Relaxed surfaces of Zr2BeB3 (P6/mmm)

Miller indices refer to the conventional cell with roughly a = 6.6 Å, c = 3.5 Å. A slab's termination, or an adsorbate's site, needn't be the most stable one. Unless it was free, the lattice is the bulk crystal's, which may come from another functional.

A (20-21) slab (30 B, 10 Be and 20 Zr atoms), relaxed in r2SCAN:
60
Lattice="6.5816 0 0 3.2908 9.0443 0 0 0 24.6486" pbc="T T F"
Be 3.291 5.28 7.608
B 1.561 0.854 7.74
B 5.021 0.854 7.74
B 6.582 5.33 7.753
Zr 3.291 2.642 7.893
Zr 6.582 2.702 7.913
Zr 5 7.215 7.941
Zr 8.163 7.215 7.941
Be 3.291 0.19 8.233
B 6.582 0.245 8.157
B 5.027 4.696 8.283
B 8.137 4.696 8.283
B 1.581 3.486 9.687
B 5.001 3.486 9.687
Be 3.291 7.976 9.708
B 6.582 7.921 9.78
Zr 3.291 5.426 10.108
Zr 1.655 0.908 10.176
Zr 4.927 0.908 10.176
Zr 6.582 5.425 10.171
B 6.582 2.905 10.387
Be 3.291 2.872 10.463
B 4.998 7.365 10.486
B 8.165 7.365 10.486
B 4.998 6.229 11.924
B 8.166 6.229 11.924
B 3.291 1.649 12.018
Be 6.582 1.701 11.968
Zr 1.645 3.656 12.324
Zr 4.936 3.656 12.324
Zr 3.291 8.178 12.324
Zr 6.582 8.178 12.324
B 6.582 5.664 12.631
B 1.707 1.083 12.725
B 4.875 1.083 12.725
Be 3.291 5.612 12.681
Be 6.582 4.44 14.186
B 4.998 8.992 14.163
B 8.165 8.992 14.163
B 3.291 4.408 14.261
Zr 3.291 1.888 14.478
Zr 6.582 1.886 14.541
Zr 4.946 6.405 14.473
Zr 8.218 6.405 14.473
Be 3.291 8.38 14.94
B 6.582 8.436 14.869
B 1.71 3.827 14.962
B 4.872 3.827 14.962
B 1.736 2.617 16.366
B 4.846 2.617 16.366
Be 6.582 7.123 16.416
B 3.291 7.068 16.492
Zr 1.709 0.098 16.708
Zr 4.872 0.098 16.708
Zr 3.291 4.611 16.736
Zr 6.582 4.671 16.756
B 3.291 1.983 16.895
B 4.852 6.458 16.908
B 8.311 6.458 16.908
Be 6.582 2.033 17.041

A (11-21) slab (30 B, 10 Be and 20 Zr atoms), relaxed in r2SCAN with the first 24 atoms held:
60
Lattice="7.4596 0 0 -1.2508 7.3539 0 0 0 25.8537" pbc="T T F"
Be 5.382 0.485 11.15
B 3.872 1.76 11.15
Zr 6.209 2.936 11.15
B 1.086 4.112 11.15
Be -0.424 5.388 11.15
Zr 1.854 6.613 11.15
B 2.479 1.524 12.302
B 1.086 2.699 12.302
Zr 0.201 0.238 12.351
Zr 3.305 3.915 12.351
B 5.524 5.131 12.4
B 4.132 6.306 12.4
Zr 4.757 1.217 13.552
Be 7.035 2.442 13.552
B 5.524 3.718 13.552
Zr 0.402 4.894 13.552
B 2.739 6.069 13.552
Be 1.228 7.345 13.552
B 4.132 3.481 14.703
B 2.739 4.657 14.703
B 7.035 0.91 14.801
Zr 1.854 2.195 14.752
Zr 4.958 5.872 14.752
B -0.283 7.088 14.801
Zr 0.042 0.05 7.639
Zr 3.06 3.624 7.641
B 5.344 5.082 7.699
B 4.114 6.12 7.699
B 2.217 1.319 7.797
B 0.928 2.406 7.797
Zr 4.508 0.955 8.71
Be 5.404 3.409 8.664
Zr 0.185 4.605 8.71
Be 2.455 5.899 8.664
B 6.928 2.14 8.768
B 0.948 7.189 8.768
B 6.888 0.732 9.905
B -0.433 6.913 9.905
B 3.868 3.166 9.976
B 2.472 4.344 9.976
Zr 4.751 5.627 10.038
Zr 1.65 1.954 10.054
Zr 6.382 3.194 15.894
Zr 2.078 6.827 15.894
B 5.638 0.679 15.959
Be 4.135 1.945 15.958
Be 1.224 4.402 15.958
B -0.276 5.672 15.959
Zr 3.504 4.15 17.086
B 5.799 5.456 17.117
B 4.407 6.632 17.117
Zr 0.422 0.5 17.163
B 2.642 1.702 17.285
B 1.235 2.89 17.285
B 2.707 0.227 18.155
B -0.231 2.707 18.155
Zr 4.954 1.419 18.299
Be 5.798 3.881 18.297
Zr 0.568 5.122 18.299
Be 2.854 6.367 18.297

A (0001) slab (18 B, 6 Be and 12 Zr atoms), relaxed in r2SCAN with the first 12 atoms held:
36
Lattice="6.5816 0 0 -3.2908 5.6998 0 0 0 23.7779" pbc="T T F"
Zr 0 0 11.011
Zr 3.291 0 11.011
Zr -1.645 2.85 11.011
Zr 1.645 2.85 11.011
B 1.578 0.911 12.767
B 5.003 0.911 12.767
B 0 1.823 12.767
Be 3.291 1.9 12.767
Be 0 3.8 12.767
B 3.291 3.877 12.767
B -1.712 4.789 12.767
B 1.712 4.789 12.767
Zr 0 0 7.574
Zr 3.291 0 7.561
Zr -1.645 2.85 7.561
Zr 1.645 2.85 7.561
B 1.584 0.915 9.235
B 4.997 0.915 9.235
B 0 1.829 9.235
B 3.291 3.87 9.235
B -1.706 4.785 9.235
B 1.706 4.785 9.235
Be 3.291 1.9 9.266
Be 0 3.8 9.266
Zr 0 0 14.428
Zr 3.291 0 14.668
Zr -1.645 2.85 14.668
Zr 1.645 2.85 14.668
B 1.515 0.875 16.111
B 5.067 0.875 16.111
B 0 1.749 16.111
B 3.291 3.95 16.111
B -1.776 4.825 16.111
B 1.776 4.825 16.111
Be 3.291 1.9 16.377
Be 0 3.8 16.377

A (10-11) slab (48 B, 16 Be and 32 Zr atoms), relaxed in r2SCAN:
96
Lattice="6.5816 0 0 0 13.3889 0 0 0 26.9578" pbc="T T F"
Zr 0 0.077 7.628
Zr 3.291 13.35 7.647
Be 3.291 2.48 8.049
Be 0 8.883 8.027
B 0 2.466 8.222
B 3.291 9.122 8.302
B 1.564 1.695 8.522
B 5.018 1.695 8.522
B 1.772 8.428 8.665
B 4.81 8.428 8.665
Zr 1.589 4.238 8.991
Zr 4.992 4.238 8.991
Zr 1.698 10.879 8.977
Zr 4.883 10.879 8.977
B 1.582 0.099 9.459
B 5 0.099 9.459
B 1.751 6.854 9.493
B 4.83 6.854 9.493
Be 0 6.024 9.907
B 3.291 6.034 9.859
B 0 12.708 9.904
Be 3.291 12.652 9.996
Zr 0 1.799 10.542
Zr 3.291 1.809 10.481
Zr 0 8.518 10.512
Zr 3.291 8.511 10.59
Be 3.291 4.365 10.927
B 0 4.293 10.984
B 3.291 10.988 11.041
Be 0 11.051 10.979
B 1.583 3.529 11.465
B 4.999 3.529 11.465
B 1.708 10.228 11.522
B 4.873 10.228 11.522
Zr 1.635 6.111 11.951
Zr 4.946 6.111 11.951
Zr 1.644 12.78 11.992
Zr 4.937 12.78 11.992
B 1.586 1.98 12.462
B 4.996 1.98 12.462
B 1.702 8.674 12.487
B 4.879 8.674 12.487
B 0 1.209 12.945
Be 3.291 1.137 12.974
Be 0 7.839 13.003
B 3.291 7.9 12.969
Zr 0 3.671 13.447
Zr 3.291 3.667 13.448
Zr 0 10.393 13.509
Zr 3.291 10.389 13.511
B 0 6.16 13.988
Be 3.291 6.222 13.955
Be 0 12.924 13.984
B 3.291 12.851 14.013
B 1.589 5.387 14.471
B 4.993 5.387 14.471
B 1.705 12.081 14.495
B 4.876 12.081 14.495
Zr 1.646 1.281 14.966
Zr 4.935 1.281 14.966
Zr 1.656 7.949 15.007
Zr 4.926 7.949 15.007
B 1.582 3.833 15.436
B 4.999 3.833 15.436
B 1.708 10.532 15.492
B 4.873 10.532 15.492
B 0 3.072 15.917
Be 3.291 3.01 15.979
Be 0 9.696 16.031
B 3.291 9.767 15.974
Zr 0 5.549 16.368
Zr 3.291 5.543 16.446
Zr 3.291 12.261 16.416
Zr 0 12.251 16.477
Be 0 1.409 16.962
B 3.291 1.353 17.053
B 0 8.026 17.099
Be 3.291 8.037 17.051
B 1.709 0.572 17.498
B 4.873 0.572 17.498
B 1.54 7.206 17.464
B 5.042 7.206 17.464
Zr 1.593 3.182 17.981
Zr 4.989 3.182 17.981
Zr 1.701 9.822 17.966
Zr 4.88 9.822 17.966
B 1.519 5.632 18.293
B 5.062 5.632 18.293
B 1.727 12.366 18.435
B 4.855 12.366 18.435
B 0 4.939 18.655
B 3.291 11.594 18.736
Be 3.291 5.178 18.931
Be 0 11.58 18.909
Zr 3.291 0.595 19.33
Zr 0 0.711 19.311
